Relaxed structures from a DFT study of the reaction SnCl4(g) + H* → SnCl3* + HCl(g) (exchange with a surface group; the two bonds swap partners) at a surface Si atom at a step's edge on H-covered Si(001)-2×1 with unrebonded SB steps

They can include metastable forms and reference structures, such as a clean host or a free molecule. Learned potentials proposed many of the starting structures, and made any amorphous part.

A slab (Cl4H100Si204Sn), relaxed in r2SCAN+rVV10 with the first 128 atoms held:
309
Lattice="15.3748 0 0 0 30.7495 0 0 0 27.5" pbc="T T F"
H 1.922 0.789 6
H 5.766 0.789 6
H 9.609 0.789 6
H 13.453 0.789 6
H 1.922 3.055 6
H 5.766 3.055 6
H 9.609 3.055 6
H 13.453 3.055 6
H 1.922 4.633 6
H 5.766 4.633 6
H 9.609 4.633 6
H 13.453 4.633 6
H 1.922 6.899 6
H 5.766 6.899 6
H 9.609 6.899 6
H 13.453 6.899 6
H 1.922 8.476 6
H 5.766 8.476 6
H 9.609 8.476 6
H 13.453 8.476 6
H 1.922 10.742 6
H 5.766 10.742 6
H 9.609 10.742 6
H 13.453 10.742 6
H 1.922 12.32 6
H 5.766 12.32 6
H 9.609 12.32 6
H 13.453 12.32 6
H 1.922 14.586 6
H 5.766 14.586 6
H 9.609 14.586 6
H 13.453 14.586 6
H 1.922 16.164 6
H 5.766 16.164 6
H 9.609 16.164 6
H 13.453 16.164 6
H 1.922 18.43 6
H 5.766 18.43 6
H 9.609 18.43 6
H 13.453 18.43 6
H 1.922 20.007 6
H 5.766 20.007 6
H 9.609 20.007 6
H 13.453 20.007 6
H 1.922 22.273 6
H 5.766 22.273 6
H 9.609 22.273 6
H 13.453 22.273 6
H 1.922 23.851 6
H 5.766 23.851 6
H 9.609 23.851 6
H 13.453 23.851 6
H 1.922 26.117 6
H 5.766 26.117 6
H 9.609 26.117 6
H 13.453 26.117 6
H 1.922 27.695 6
H 5.766 27.695 6
H 9.609 27.695 6
H 13.453 27.695 6
H 1.922 29.961 6
H 5.766 29.961 6
H 9.609 29.961 6
H 13.453 29.961 6
Si 1.922 1.922 6.968
Si 5.766 1.922 6.968
Si 9.609 1.922 6.968
Si 13.453 1.922 6.968
Si 1.922 5.766 6.968
Si 5.766 5.766 6.968
Si 9.609 5.766 6.968
Si 13.453 5.766 6.968
Si 1.922 9.609 6.968
Si 5.766 9.609 6.968
Si 9.609 9.609 6.968
Si 13.453 9.609 6.968
Si 1.922 13.453 6.968
Si 5.766 13.453 6.968
Si 9.609 13.453 6.968
Si 13.453 13.453 6.968
Si 1.922 17.297 6.968
Si 5.766 17.297 6.968
Si 9.609 17.297 6.968
Si 13.453 17.297 6.968
Si 1.922 21.14 6.968
Si 5.766 21.14 6.968
Si 9.609 21.14 6.968
Si 13.453 21.14 6.968
Si 1.922 24.984 6.968
Si 5.766 24.984 6.968
Si 9.609 24.984 6.968
Si 13.453 24.984 6.968
Si 1.922 28.828 6.968
Si 5.766 28.828 6.968
Si 9.609 28.828 6.968
Si 13.453 28.828 6.968
Si 0 1.922 8.327
Si 3.844 1.922 8.327
Si 7.687 1.922 8.327
Si 11.531 1.922 8.327
Si 0 5.766 8.327
Si 3.844 5.766 8.327
Si 7.687 5.766 8.327
Si 11.531 5.766 8.327
Si 0 9.609 8.327
Si 3.844 9.609 8.327
Si 7.687 9.609 8.327
Si 11.531 9.609 8.327
Si 0 13.453 8.327
Si 3.844 13.453 8.327
Si 7.687 13.453 8.327
Si 11.531 13.453 8.327
Si 0 17.297 8.327
Si 3.844 17.297 8.327
Si 7.687 17.297 8.327
Si 11.531 17.297 8.327
Si 0 21.14 8.327
Si 3.844 21.14 8.327
Si 7.687 21.14 8.327
Si 11.531 21.14 8.327
Si 0 24.984 8.327
Si 3.844 24.984 8.327
Si 7.687 24.984 8.327
Si 11.531 24.984 8.327
Si 0 28.828 8.327
Si 3.844 28.828 8.327
Si 7.687 28.828 8.327
Si 11.531 28.828 8.327
Si 0 0.002 9.624
Si 3.844 0.002 9.625
Si 7.687 0.002 9.624
Si 11.531 0.002 9.624
Si 0 7.685 9.624
Si 3.844 7.686 9.625
Si 7.687 7.686 9.625
Si 11.532 7.686 9.624
Si 0.001 3.844 9.746
Si 3.844 3.844 9.746
Si 7.688 3.844 9.746
Si 11.53 3.844 9.746
Si 3.859 11.514 9.713
Si 7.67 11.513 9.714
Si 11.55 11.513 9.712
Si 15.358 11.513 9.714
Si 3.863 15.372 9.685
Si 7.667 15.372 9.686
Si 11.553 15.372 9.685
Si 15.355 15.372 9.686
Si 3.878 19.218 9.683
Si 7.653 19.218 9.683
Si 11.565 19.218 9.683
Si 15.34 19.218 9.683
Si 3.864 23.065 9.687
Si 7.667 23.065 9.687
Si 11.551 23.065 9.687
Si 15.354 23.065 9.687
Si 3.861 26.923 9.715
Si 7.67 26.923 9.714
Si 11.548 26.923 9.715
Si 15.358 26.923 9.715
Si 1.922 0.021 10.932
Si 5.766 0.007 10.933
Si 9.609 0.022 10.932
Si 13.453 0.006 10.932
Si 1.922 7.666 10.932
Si 5.765 7.682 10.934
Si 9.61 7.667 10.932
Si 13.453 7.681 10.933
Si 9.611 11.446 11.048
Si 1.921 15.329 10.993
Si 9.611 15.331 10.99
Si 1.922 19.217 10.954
Si 9.609 19.216 10.955
Si 1.922 23.109 10.995
Si 9.609 23.108 10.996
Si 1.921 11.443 11.052
Si 5.764 11.52 11.137
Si 13.454 11.518 11.139
Si 5.763 15.386 11.098
Si 13.454 15.386 11.099
Si 5.766 19.217 11.126
Si 13.452 19.217 11.126
Si 5.766 23.05 11.1
Si 13.453 23.05 11.1
Si 5.766 26.918 11.141
Si 13.453 26.918 11.141
Si 1.922 26.993 11.052
Si 9.609 26.993 11.053
Si 1.922 3.844 11.154
Si 5.767 3.845 11.153
Si 9.609 3.845 11.155
Si 13.453 3.844 11.152
Si 1.92 13.384 12.332
Si 9.613 13.387 12.326
Si 1.922 17.286 12.269
Si 9.609 17.284 12.271
Si 1.922 21.149 12.268
Si 9.609 21.148 12.269
Si 1.922 25.054 12.335
Si 9.609 25.054 12.335
Si 1.922 1.831 12.416
Si 5.766 1.826 12.412
Si 9.61 1.832 12.417
Si 13.453 1.825 12.411
Si 1.923 5.856 12.417
Si 5.767 5.864 12.414
Si 9.609 5.859 12.419
Si 13.453 5.862 12.412
Si 1.922 9.488 12.398
Si 5.76 9.507 12.407
Si 9.616 9.493 12.395
Si 13.453 9.502 12.407
Si 1.922 28.949 12.399
Si 5.765 28.934 12.407
Si 9.609 28.95 12.399
Si 13.453 28.934 12.407
Si 5.762 13.481 12.492
Si 13.454 13.482 12.493
Si 5.766 17.292 12.524
Si 13.452 17.292 12.524
Si 5.766 21.141 12.523
Si 13.453 21.141 12.523
Si 5.765 24.955 12.496
Si 13.453 24.954 12.496
Si 0 1.209 13.628
Si 3.845 1.21 13.629
Si 7.687 1.21 13.629
Si 11.532 1.21 13.628
Si -0.001 6.477 13.629
Si 3.845 6.478 13.631
Si 7.688 6.482 13.634
Si 11.532 6.479 13.631
Si 0.001 8.889 13.623
Si 3.841 8.889 13.627
Si 7.689 8.894 13.605
Si 11.533 8.891 13.626
Si 0.001 29.547 13.624
Si 3.844 29.548 13.624
Si 7.688 29.548 13.624
Si 11.531 29.548 13.624
Si 0.071 13.479 13.768
Si 3.77 13.477 13.766
Si 7.759 13.475 13.752
Si 11.461 13.476 13.764
Si 0.111 17.296 13.762
Si 3.733 17.294 13.762
Si 7.798 17.287 13.766
Si 11.419 17.289 13.765
Si 0.111 21.137 13.762
Si 3.733 21.137 13.762
Si 7.798 21.133 13.762
Si 11.42 21.134 13.762
Si 0.071 24.955 13.769
Si 3.773 24.955 13.769
Si 7.758 24.952 13.769
Si 11.46 24.952 13.769
H 7.782 12.238 14.587
H 0.088 12.261 14.637
H 3.741 12.254 14.629
H 11.453 12.251 14.625
H 0.087 26.172 14.641
H 3.756 26.171 14.642
H 7.774 26.168 14.643
H 11.444 26.168 14.642
H 3.846 1.738 15.025
H 7.685 1.738 15.026
H 11.535 1.738 15.025
H 15.371 1.739 15.024
H 3.847 5.95 15.027
H 15.372 5.948 15.025
H 7.686 5.961 15.033
H 11.534 5.951 15.027
H 0.009 9.42 15.018
H 3.826 9.418 15.021
H 7.702 9.445 14.993
H 11.528 9.422 15.021
Si 0.717 15.385 14.997
Si 3.128 15.383 14.998
Si 8.402 15.371 15
Si 10.813 15.376 15
Si 0.718 19.217 14.98
Si 3.125 19.216 14.98
Si 8.405 19.211 14.981
Si 10.812 19.213 14.981
Si 0.716 23.047 14.996
Si 3.128 23.047 14.996
Si 8.403 23.044 14.996
Si 10.814 23.045 14.996
H 0.008 29.017 15.019
H 3.836 29.018 15.019
H 7.696 29.018 15.019
H 11.523 29.018 15.019
H 0.179 15.402 16.389
H 3.665 15.4 16.39
H 7.863 15.384 16.392
H 11.349 15.393 16.393
H 0.181 19.217 16.373
H 3.662 19.216 16.373
H 7.869 19.215 16.374
H 11.349 19.215 16.374
H 0.18 23.029 16.389
H 3.663 23.03 16.389
H 7.867 23.028 16.389
H 11.35 23.028 16.389
Cl 5.773 11.337 16.734
Cl 9.561 11.313 16.869
Cl 7.614 8.203 17.773
Sn 7.625 10.5 17.81
Cl 7.552 11.188 20.002

A slab (Cl4H100Si204Sn), relaxed in r2SCAN+rVV10 with the first 128 atoms held:
309
Lattice="15.3748 0 0 0 30.7495 0 0 0 27.5" pbc="T T F"
H 1.922 0.789 6
H 5.766 0.789 6
H 9.609 0.789 6
H 13.453 0.789 6
H 1.922 3.055 6
H 5.766 3.055 6
H 9.609 3.055 6
H 13.453 3.055 6
H 1.922 4.633 6
H 5.766 4.633 6
H 9.609 4.633 6
H 13.453 4.633 6
H 1.922 6.899 6
H 5.766 6.899 6
H 9.609 6.899 6
H 13.453 6.899 6
H 1.922 8.476 6
H 5.766 8.476 6
H 9.609 8.476 6
H 13.453 8.476 6
H 1.922 10.742 6
H 5.766 10.742 6
H 9.609 10.742 6
H 13.453 10.742 6
H 1.922 12.32 6
H 5.766 12.32 6
H 9.609 12.32 6
H 13.453 12.32 6
H 1.922 14.586 6
H 5.766 14.586 6
H 9.609 14.586 6
H 13.453 14.586 6
H 1.922 16.164 6
H 5.766 16.164 6
H 9.609 16.164 6
H 13.453 16.164 6
H 1.922 18.43 6
H 5.766 18.43 6
H 9.609 18.43 6
H 13.453 18.43 6
H 1.922 20.007 6
H 5.766 20.007 6
H 9.609 20.007 6
H 13.453 20.007 6
H 1.922 22.273 6
H 5.766 22.273 6
H 9.609 22.273 6
H 13.453 22.273 6
H 1.922 23.851 6
H 5.766 23.851 6
H 9.609 23.851 6
H 13.453 23.851 6
H 1.922 26.117 6
H 5.766 26.117 6
H 9.609 26.117 6
H 13.453 26.117 6
H 1.922 27.695 6
H 5.766 27.695 6
H 9.609 27.695 6
H 13.453 27.695 6
H 1.922 29.961 6
H 5.766 29.961 6
H 9.609 29.961 6
H 13.453 29.961 6
Si 1.922 1.922 6.968
Si 5.766 1.922 6.968
Si 9.609 1.922 6.968
Si 13.453 1.922 6.968
Si 1.922 5.766 6.968
Si 5.766 5.766 6.968
Si 9.609 5.766 6.968
Si 13.453 5.766 6.968
Si 1.922 9.609 6.968
Si 5.766 9.609 6.968
Si 9.609 9.609 6.968
Si 13.453 9.609 6.968
Si 1.922 13.453 6.968
Si 5.766 13.453 6.968
Si 9.609 13.453 6.968
Si 13.453 13.453 6.968
Si 1.922 17.297 6.968
Si 5.766 17.297 6.968
Si 9.609 17.297 6.968
Si 13.453 17.297 6.968
Si 1.922 21.14 6.968
Si 5.766 21.14 6.968
Si 9.609 21.14 6.968
Si 13.453 21.14 6.968
Si 1.922 24.984 6.968
Si 5.766 24.984 6.968
Si 9.609 24.984 6.968
Si 13.453 24.984 6.968
Si 1.922 28.828 6.968
Si 5.766 28.828 6.968
Si 9.609 28.828 6.968
Si 13.453 28.828 6.968
Si 0 1.922 8.327
Si 3.844 1.922 8.327
Si 7.687 1.922 8.327
Si 11.531 1.922 8.327
Si 0 5.766 8.327
Si 3.844 5.766 8.327
Si 7.687 5.766 8.327
Si 11.531 5.766 8.327
Si 0 9.609 8.327
Si 3.844 9.609 8.327
Si 7.687 9.609 8.327
Si 11.531 9.609 8.327
Si 0 13.453 8.327
Si 3.844 13.453 8.327
Si 7.687 13.453 8.327
Si 11.531 13.453 8.327
Si 0 17.297 8.327
Si 3.844 17.297 8.327
Si 7.687 17.297 8.327
Si 11.531 17.297 8.327
Si 0 21.14 8.327
Si 3.844 21.14 8.327
Si 7.687 21.14 8.327
Si 11.531 21.14 8.327
Si 0 24.984 8.327
Si 3.844 24.984 8.327
Si 7.687 24.984 8.327
Si 11.531 24.984 8.327
Si 0 28.828 8.327
Si 3.844 28.828 8.327
Si 7.687 28.828 8.327
Si 11.531 28.828 8.327
Si 0 0.002 9.624
Si 3.844 0.002 9.624
Si 7.688 0.002 9.625
Si 11.531 0.002 9.624
Si 0.001 7.686 9.625
Si 3.844 7.686 9.625
Si 7.688 7.686 9.625
Si 11.531 7.686 9.625
Si 0.001 3.844 9.746
Si 3.843 3.844 9.746
Si 7.688 3.844 9.746
Si 11.53 3.844 9.746
Si 3.86 11.513 9.713
Si 7.671 11.513 9.713
Si 11.55 11.513 9.713
Si 15.358 11.513 9.714
Si 3.863 15.373 9.684
Si 7.666 15.372 9.685
Si 11.554 15.373 9.683
Si 15.354 15.373 9.684
Si 3.878 19.218 9.683
Si 7.653 19.218 9.683
Si 11.564 19.217 9.684
Si 15.34 19.218 9.683
Si 3.864 23.065 9.687
Si 7.667 23.065 9.687
Si 11.551 23.065 9.687
Si 15.354 23.065 9.687
Si 3.861 26.923 9.715
Si 7.671 26.923 9.715
Si 11.548 26.923 9.715
Si 15.358 26.923 9.715
Si 1.922 0.021 10.932
Si 5.766 0.007 10.932
Si 9.609 0.021 10.932
Si 13.453 0.006 10.933
Si 1.923 7.669 10.934
Si 5.766 7.683 10.935
Si 9.609 7.669 10.934
Si 13.453 7.682 10.933
Si 9.611 11.443 11.048
Si 1.921 15.331 10.99
Si 9.613 15.333 10.986
Si 1.922 19.218 10.954
Si 9.608 19.215 10.957
Si 1.922 23.109 10.995
Si 9.609 23.108 10.996
Si 1.922 11.444 11.052
Si 5.764 11.517 11.137
Si 13.454 11.518 11.139
Si 5.763 15.386 11.097
Si 13.454 15.387 11.098
Si 5.766 19.216 11.127
Si 13.452 19.217 11.127
Si 5.766 23.05 11.1
Si 13.452 23.05 11.101
Si 5.766 26.918 11.141
Si 13.453 26.918 11.141
Si 1.922 26.994 11.053
Si 9.609 26.992 11.053
Si 1.922 3.845 11.155
Si 5.766 3.845 11.153
Si 9.609 3.845 11.155
Si 13.453 3.845 11.152
Si 1.919 13.387 12.327
Si 9.617 13.388 12.318
Si 1.921 17.286 12.269
Si 9.608 17.282 12.272
Si 1.921 21.15 12.268
Si 9.608 21.148 12.269
Si 1.922 25.054 12.335
Si 9.609 25.052 12.336
Si 1.922 1.832 12.416
Si 5.765 1.826 12.411
Si 9.609 1.831 12.416
Si 13.453 1.826 12.411
Si 1.923 5.858 12.418
Si 5.766 5.865 12.415
Si 9.609 5.859 12.419
Si 13.453 5.863 12.412
Si 1.923 9.49 12.402
Si 5.766 9.505 12.41
Si 9.61 9.492 12.401
Si 13.453 9.503 12.409
Si 1.922 28.95 12.4
Si 5.766 28.935 12.408
Si 9.609 28.949 12.399
Si 13.453 28.934 12.408
Si 5.761 13.481 12.487
Si 13.456 13.483 12.49
Si 5.765 17.29 12.524
Si 13.451 17.292 12.524
Si 5.765 21.14 12.522
Si 13.452 21.14 12.523
Si 5.765 24.954 12.496
Si 13.452 24.954 12.497
Si -0.001 1.21 13.628
Si 3.844 1.211 13.629
Si 7.686 1.21 13.629
Si 11.531 1.21 13.629
Si -0.001 6.479 13.629
Si 3.845 6.481 13.631
Si 7.687 6.482 13.632
Si 11.532 6.48 13.63
Si 0.001 8.89 13.625
Si 3.845 8.894 13.629
Si 7.689 8.895 13.628
Si 11.531 8.892 13.626
Si 0.001 29.549 13.624
Si 3.843 29.549 13.624
Si 7.688 29.548 13.624
Si 11.531 29.548 13.624
Si 7.761 13.465 13.739
Si 0.072 13.48 13.765
Si 3.769 13.478 13.761
Si 11.464 13.474 13.759
Si 0.11 17.295 13.762
Si 3.732 17.292 13.763
Si 7.795 17.28 13.768
Si 11.419 17.286 13.766
Si 0.11 21.137 13.761
Si 3.732 21.136 13.761
Si 7.798 21.13 13.762
Si 11.419 21.133 13.763
Si 0.071 24.955 13.769
Si 3.772 24.955 13.769
Si 7.758 24.951 13.77
Si 11.46 24.952 13.77
H 7.788 12.209 14.545
H 3.73 12.247 14.612
H 11.458 12.243 14.61
H 0.09 12.259 14.631
H 0.087 26.172 14.641
H 3.756 26.171 14.641
H 7.775 26.165 14.645
H 11.443 26.168 14.644
H 3.847 1.738 15.026
H 7.684 1.738 15.025
H 11.534 1.738 15.025
H 15.371 1.738 15.025
H 3.847 5.952 15.028
H 7.685 5.953 15.029
H 11.535 5.951 15.027
H 15.371 5.951 15.026
H 0.008 9.419 15.02
H 3.841 9.425 15.024
H 7.696 9.429 15.023
H 11.522 9.423 15.021
Si 0.716 15.384 14.997
Si 3.128 15.38 14.999
Si 8.404 15.357 14.995
Si 10.815 15.372 15.001
Si 0.718 19.216 14.979
Si 3.125 19.215 14.979
Si 8.404 19.206 14.981
Si 10.812 19.21 14.98
Si 0.716 23.047 14.996
Si 3.127 23.047 14.996
Si 8.403 23.041 14.997
Si 10.814 23.043 14.997
H 0.008 29.019 15.019
H 3.836 29.019 15.02
H 7.695 29.018 15.019
H 11.524 29.018 15.019
H 0.179 15.401 16.39
H 3.666 15.398 16.391
H 7.864 15.368 16.39
H 11.348 15.391 16.395
H 0.181 19.217 16.372
H 3.662 19.216 16.373
H 7.869 19.212 16.375
H 11.347 19.213 16.374
H 0.18 23.03 16.389
H 3.663 23.029 16.389
H 7.867 23.026 16.39
H 11.35 23.026 16.39
Cl 5.748 12.517 16.832
Cl 9.553 12.296 17.024
Sn 7.584 12.377 18.212
Cl 7.413 10.452 19.448
Cl 7.621 14.202 19.602

A slab (Cl3H99Si204Sn), relaxed in r2SCAN+rVV10 with the first 128 atoms held:
307
Lattice="15.3748 0 0 0 30.7495 0 0 0 27.5" pbc="T T F"
H 1.922 0.789 6
H 5.766 0.789 6
H 9.609 0.789 6
H 13.453 0.789 6
H 1.922 3.055 6
H 5.766 3.055 6
H 9.609 3.055 6
H 13.453 3.055 6
H 1.922 4.633 6
H 5.766 4.633 6
H 9.609 4.633 6
H 13.453 4.633 6
H 1.922 6.899 6
H 5.766 6.899 6
H 9.609 6.899 6
H 13.453 6.899 6
H 1.922 8.476 6
H 5.766 8.476 6
H 9.609 8.476 6
H 13.453 8.476 6
H 1.922 10.742 6
H 5.766 10.742 6
H 9.609 10.742 6
H 13.453 10.742 6
H 1.922 12.32 6
H 5.766 12.32 6
H 9.609 12.32 6
H 13.453 12.32 6
H 1.922 14.586 6
H 5.766 14.586 6
H 9.609 14.586 6
H 13.453 14.586 6
H 1.922 16.164 6
H 5.766 16.164 6
H 9.609 16.164 6
H 13.453 16.164 6
H 1.922 18.43 6
H 5.766 18.43 6
H 9.609 18.43 6
H 13.453 18.43 6
H 1.922 20.007 6
H 5.766 20.007 6
H 9.609 20.007 6
H 13.453 20.007 6
H 1.922 22.273 6
H 5.766 22.273 6
H 9.609 22.273 6
H 13.453 22.273 6
H 1.922 23.851 6
H 5.766 23.851 6
H 9.609 23.851 6
H 13.453 23.851 6
H 1.922 26.117 6
H 5.766 26.117 6
H 9.609 26.117 6
H 13.453 26.117 6
H 1.922 27.695 6
H 5.766 27.695 6
H 9.609 27.695 6
H 13.453 27.695 6
H 1.922 29.961 6
H 5.766 29.961 6
H 9.609 29.961 6
H 13.453 29.961 6
Si 1.922 1.922 6.968
Si 5.766 1.922 6.968
Si 9.609 1.922 6.968
Si 13.453 1.922 6.968
Si 1.922 5.766 6.968
Si 5.766 5.766 6.968
Si 9.609 5.766 6.968
Si 13.453 5.766 6.968
Si 1.922 9.609 6.968
Si 5.766 9.609 6.968
Si 9.609 9.609 6.968
Si 13.453 9.609 6.968
Si 1.922 13.453 6.968
Si 5.766 13.453 6.968
Si 9.609 13.453 6.968
Si 13.453 13.453 6.968
Si 1.922 17.297 6.968
Si 5.766 17.297 6.968
Si 9.609 17.297 6.968
Si 13.453 17.297 6.968
Si 1.922 21.14 6.968
Si 5.766 21.14 6.968
Si 9.609 21.14 6.968
Si 13.453 21.14 6.968
Si 1.922 24.984 6.968
Si 5.766 24.984 6.968
Si 9.609 24.984 6.968
Si 13.453 24.984 6.968
Si 1.922 28.828 6.968
Si 5.766 28.828 6.968
Si 9.609 28.828 6.968
Si 13.453 28.828 6.968
Si 0 1.922 8.327
Si 3.844 1.922 8.327
Si 7.687 1.922 8.327
Si 11.531 1.922 8.327
Si 0 5.766 8.327
Si 3.844 5.766 8.327
Si 7.687 5.766 8.327
Si 11.531 5.766 8.327
Si 0 9.609 8.327
Si 3.844 9.609 8.327
Si 7.687 9.609 8.327
Si 11.531 9.609 8.327
Si 0 13.453 8.327
Si 3.844 13.453 8.327
Si 7.687 13.453 8.327
Si 11.531 13.453 8.327
Si 0 17.297 8.327
Si 3.844 17.297 8.327
Si 7.687 17.297 8.327
Si 11.531 17.297 8.327
Si 0 21.14 8.327
Si 3.844 21.14 8.327
Si 7.687 21.14 8.327
Si 11.531 21.14 8.327
Si 0 24.984 8.327
Si 3.844 24.984 8.327
Si 7.687 24.984 8.327
Si 11.531 24.984 8.327
Si 0 28.828 8.327
Si 3.844 28.828 8.327
Si 7.687 28.828 8.327
Si 11.531 28.828 8.327
Si 0.001 0.002 9.624
Si 3.844 0.002 9.624
Si 7.688 0.001 9.625
Si 11.531 0.001 9.625
Si 0.002 7.684 9.622
Si 3.851 7.687 9.627
Si 7.687 7.685 9.625
Si 11.544 7.682 9.616
Si 0.002 3.843 9.745
Si 3.843 3.843 9.745
Si 7.69 3.843 9.745
Si 11.534 3.842 9.744
Si 3.861 11.514 9.719
Si 7.665 11.515 9.717
Si 11.55 11.517 9.714
Si 15.359 11.514 9.714
Si 3.852 15.373 9.684
Si 7.666 15.367 9.693
Si 11.537 15.364 9.699
Si 15.351 15.371 9.686
Si 3.876 19.22 9.681
Si 7.651 19.219 9.681
Si 11.568 19.221 9.677
Si 15.342 19.22 9.679
Si 3.864 23.066 9.686
Si 7.667 23.066 9.686
Si 11.552 23.066 9.685
Si 15.355 23.066 9.686
Si 3.861 26.924 9.714
Si 7.67 26.924 9.714
Si 11.549 26.924 9.714
Si 15.358 26.924 9.714
Si 1.922 0.021 10.932
Si 5.766 0.008 10.932
Si 9.61 0.018 10.932
Si 13.453 0.007 10.932
Si 9.622 7.643 10.908
Si 1.924 7.662 10.925
Si 5.77 7.692 10.946
Si 13.459 7.68 10.933
Si 9.612 19.221 10.943
Si 9.607 11.429 11.047
Si 1.916 15.327 11
Si 9.592 15.302 11.032
Si 1.921 19.221 10.952
Si 1.922 23.111 10.994
Si 9.61 23.11 10.992
Si 5.766 3.845 11.149
Si 9.614 3.836 11.149
Si 1.922 11.444 11.055
Si 13.455 11.515 11.14
Si 5.755 15.403 11.093
Si 13.448 15.388 11.099
Si 5.762 19.226 11.124
Si 13.455 19.226 11.118
Si 5.765 23.055 11.1
Si 13.454 23.055 11.098
Si 5.765 26.922 11.139
Si 13.454 26.921 11.139
Si 1.922 26.995 11.052
Si 9.61 26.994 11.051
Si 1.922 3.843 11.153
Si 13.455 3.843 11.151
Si 5.765 11.514 11.156
Si 1.916 13.382 12.344
Si 1.919 17.291 12.267
Si 9.615 17.294 12.26
Si 1.922 21.153 12.267
Si 9.611 21.151 12.265
Si 1.923 25.056 12.334
Si 9.61 25.055 12.331
Si 1.922 1.831 12.416
Si 5.766 1.827 12.411
Si 9.61 1.828 12.416
Si 13.454 1.825 12.412
Si 9.62 5.845 12.407
Si 1.925 5.855 12.413
Si 5.768 5.862 12.412
Si 13.458 5.861 12.412
Si 1.925 9.481 12.387
Si 5.772 9.506 12.446
Si 9.634 9.462 12.357
Si 13.459 9.501 12.41
Si 9.611 13.325 12.394
Si 5.766 28.936 12.407
Si 9.61 28.948 12.4
Si 13.454 28.936 12.408
Si 1.922 28.95 12.4
Si 5.718 13.501 12.49
Si 13.45 13.481 12.489
Si 5.754 17.306 12.523
Si 13.455 17.305 12.51
Si 5.764 21.149 12.523
Si 13.454 21.147 12.519
Si 5.766 24.96 12.496
Si 13.454 24.959 12.494
Si 0 1.211 13.63
Si 3.845 1.212 13.629
Si 7.687 1.211 13.629
Si 11.533 1.21 13.63
Si 0.005 6.478 13.628
Si 3.845 6.473 13.629
Si 7.699 6.462 13.618
Si 11.537 6.475 13.627
Si 0.009 8.889 13.622
Si 3.83 8.883 13.633
Si 7.736 8.867 13.594
Si 11.534 8.886 13.62
Si 0.001 29.549 13.624
Si 3.844 29.549 13.624
Si 7.688 29.549 13.624
Si 11.531 29.547 13.624
Si 7.8 17.351 13.738
Si 0.06 13.484 13.771
Si 3.751 13.494 13.802
Si 11.482 13.465 13.799
Si 7.704 13.581 13.767
Si 0.105 17.307 13.755
Si 3.723 17.301 13.767
Si 11.429 17.311 13.75
Si 0.11 21.145 13.76
Si 3.731 21.143 13.762
Si 11.421 21.146 13.758
Si 7.8 21.159 13.758
Si 0.071 24.961 13.768
Si 3.773 24.96 13.768
Si 7.76 24.97 13.766
Si 11.461 24.962 13.766
H 0.072 12.27 14.646
H 0.088 26.179 14.637
H 3.756 26.179 14.638
H 7.778 26.193 14.628
H 11.443 26.18 14.635
H 3.772 12.266 14.658
H 11.505 12.264 14.686
H 3.848 1.74 15.025
H 7.685 1.739 15.025
H 11.535 1.738 15.026
H 15.372 1.739 15.026
H 0.002 5.949 15.024
H 3.845 5.941 15.023
H 7.702 5.948 15.019
H 11.535 5.946 15.022
H 0.022 9.422 15.016
H 3.755 9.404 15.024
H 7.883 9.378 14.981
H 11.498 9.429 15.009
Si 0.694 15.398 14.993
Si 3.101 15.406 15.019
Si 10.845 15.399 14.985
Si 8.447 15.477 14.982
Si 0.713 19.224 14.978
Si 3.121 19.225 14.982
Si 8.411 19.248 14.981
Si 10.817 19.226 14.978
Si 0.716 23.054 14.996
Si 3.127 23.054 14.997
Si 8.406 23.066 14.996
Si 10.817 23.056 14.995
H 0.008 29.018 15.019
H 3.836 29.019 15.019
H 7.694 29.019 15.019
H 11.525 29.017 15.019
Sn 7.222 12.232 15.968
H 0.147 15.42 16.381
H 11.355 15.429 16.386
H 3.604 15.451 16.418
H 7.941 15.496 16.379
H 0.173 19.222 16.369
H 3.657 19.223 16.374
H 7.866 19.227 16.37
H 11.357 19.221 16.369
H 0.178 23.034 16.388
H 3.663 23.033 16.389
H 7.868 23.038 16.387
H 11.354 23.034 16.387
Cl 5.972 10.345 16.586
Cl 9.253 12.022 17.132
Cl 5.923 13.753 17.218
